Relaxed surfaces of BaCuGe (Pnma)

Miller indices refer to the conventional cell with roughly a = 6.1 Å, b = 4.2 Å, c = 12.3 Å. A slab's termination, or an adsorbate's site, needn't be the most stable one. Unless it was free, the lattice is the bulk crystal's, which may come from another functional.

A (001) slab (4 Ba, 4 Cu and 4 Ge atoms), relaxed in r2SCAN:
12
Lattice="4.2136 0 0 0 6.1023 0 0 0 25.6927" pbc="T T F"
Ba 3.16 0.678 8.002
Ge 1.053 4.101 8.366
Cu 3.16 3.587 9.309
Cu 1.053 2.449 10.178
Ge 3.16 2.111 11.248
Ba 1.053 5.382 11.673
Ba 1.053 2.331 14.019
Ge 3.16 5.162 14.445
Cu 1.053 5.5 15.515
Cu 3.16 0.535 16.384
Ge 1.053 1.05 17.326
Ba 3.16 3.729 17.69

A (101) slab (8 Ba, 8 Cu and 8 Ge atoms), relaxed in r2SCAN:
24
Lattice="4.2136 0 0 0 13.7264 0 0 0 26.3214" pbc="T T F"
Ba 1.053 3.491 8.1
Ge 3.16 1.142 9.089
Ba 3.16 11.041 9.322
Cu 1.053 0.25 9.758
Cu 1.053 6.3 10.086
Ge 3.16 5.204 10.195
Cu 3.16 7.624 10.534
Ge 1.053 8.717 10.538
Cu 3.16 13.586 11.133
Ba 1.053 2.79 11.791
Ge 1.053 12.715 11.856
Ba 3.16 10.152 13.081
Ba 1.053 6.288 13.24
Ge 3.16 3.724 14.466
Ba 3.16 13.649 14.53
Cu 1.053 2.853 15.189
Ge 3.16 7.722 15.784
Cu 1.053 8.815 15.788
Ge 1.053 11.235 16.126
Cu 3.16 10.139 16.236
Cu 3.16 2.463 16.563
Ba 1.053 5.399 17
Ge 1.053 1.571 17.232
Ba 3.16 12.948 18.221

A (100) slab (8 Ba, 8 Cu and 8 Ge atoms), relaxed in r2SCAN:
24
Lattice="4.2136 0 0 0 12.2953 0 0 0 26.7791" pbc="T T F"
Ba 1.053 4.079 7.928
Ge 3.16 1.683 8.354
Cu 1.053 0.601 8.612
Ba 3.16 8.268 9.532
Cu 3.16 11.834 9.475
Ge 1.053 10.845 9.952
Ge 3.16 4.606 10.518
Cu 1.053 5.595 11.041
Ba 1.053 1.789 11.426
Cu 3.16 6.482 12.145
Ge 1.053 7.541 12.563
Ba 3.16 10.447 12.684
Ba 1.053 4.299 14.095
Ge 3.16 1.393 14.216
Cu 1.053 0.335 14.634
Ba 3.16 7.937 15.353
Cu 3.16 11.743 15.739
Ge 1.053 10.753 16.261
Ge 3.16 4.697 16.827
Ba 1.053 2.121 17.247
Cu 1.053 5.687 17.304
Cu 3.16 6.749 18.167
Ge 1.053 7.831 18.425
Ba 3.16 10.227 18.851
